Relaxed structures from a DFT study of Y vacancy in YSi (Cmcm)

They can include metastable forms and reference structures, such as a clean host or a free molecule. Learned potentials proposed many of the starting structures, and made any amorphous part.

A periodic cell (Si48Y47), relaxed in r2SCAN:
95
Lattice="-8.57 -10.5623 0 8.57 -10.5623 0 -8.57 0 11.5222" pbc="T T T"
Y -4.261 -9.054 0.941
Y -0.024 -9.053 0.941
Si -4.268 -6.042 0.944
Si -0.016 -6.042 0.943
Y -2.142 -3.867 0.922
Y -0.002 -19.646 0.956
Si -4.278 -16.644 0.966
Si -0.007 -16.644 0.966
Y -2.142 -14.369 0.971
Y 2.127 -14.354 0.956
Si -2.143 -11.371 0.964
Si 6.428 -11.373 0.956
Si -6.419 -11.349 0.955
Si 2.134 -11.348 0.955
Y 4.287 -9.084 0.956
Y 2.158 -3.792 0.956
Si -2.142 -20.338 2.877
Y -2.142 -17.332 2.886
Si -4.284 -15.048 2.886
Si -0.001 -15.048 2.886
Y -8.566 -12.05 2.873
Y -4.284 -12.042 2.883
Y -0.002 -12.042 2.883
Y 4.281 -12.05 2.872
Si -6.416 -9.762 2.87
Si -2.143 -9.754 2.864
Si 2.131 -9.762 2.87
Y -6.425 -6.764 2.869
Y -2.142 -6.757 2.887
Y 2.14 -6.764 2.87
Si -4.297 -4.485 2.872
Si 0.013 -4.485 2.872
Y -4.285 -19.643 4.796
Si -4.288 -16.642 4.806
Si 0.003 -16.642 4.806
Y -6.428 -14.357 4.8
Y -2.142 -14.357 4.795
Si -10.713 -11.373 4.791
Si -6.428 -11.355 4.8
Si -2.143 -11.373 4.809
Si 2.143 -11.355 4.8
Y -8.57 -9.081 4.796
Y -4.286 -9.081 4.804
Y 0 -9.081 4.804
Si -4.288 -6.079 4.795
Si 0.003 -6.08 4.795
Y -6.428 -3.795 4.8
Y -2.142 -3.795 4.805
Y -6.425 -17.326 6.731
Y -2.142 -17.319 6.713
Si -8.571 -15.048 6.715
Si -4.298 -15.048 6.729
Y -8.572 -12.042 6.717
Y -4.289 -12.05 6.728
Y 0.004 -12.05 6.728
Si -10.713 -9.754 6.736
Si -6.439 -9.762 6.73
Si -2.143 -9.776 6.724
Si 2.154 -9.762 6.73
Y -6.43 -6.764 6.731
Y -2.143 -6.77 6.715
Si -8.557 -4.485 6.729
Si -4.285 -4.485 6.715
Y -4.283 -1.48 6.717
Si -8.576 -16.644 8.635
Y -10.713 -14.369 8.63
Y -6.443 -14.354 8.645
Si -10.713 -11.371 8.636
Si -2.143 -11.374 8.644
Si -6.436 -11.349 8.646
Y -4.283 -9.084 8.645
Y -0.002 -9.084 8.645
Si -4.279 -6.082 8.635
Y -6.412 -3.792 8.645
Si -6.419 -0.786 8.646
Si -4.268 -16.605 8.657
Y -2.143 -14.429 8.678
Y -12.831 -9.054 8.659
Y -8.595 -9.054 8.659
Si -8.586 -6.042 8.657
Y -10.713 -17.335 10.562
Y -6.465 -17.317 10.562
Si -8.584 -15.052 10.562
Si -4.312 -15.056 10.561
Y -12.852 -12.054 10.561
Y -8.573 -12.054 10.562
Y -4.289 -12.062 10.561
Si -10.713 -9.854 10.562
Si -14.984 -9.754 10.561
Si -6.441 -9.754 10.561
Si -2.142 -9.782 10.561
Y -6.39 -6.755 10.562
Si -8.542 -4.494 10.561
Si -4.271 -4.49 10.561
Y -8.566 -1.499 10.561
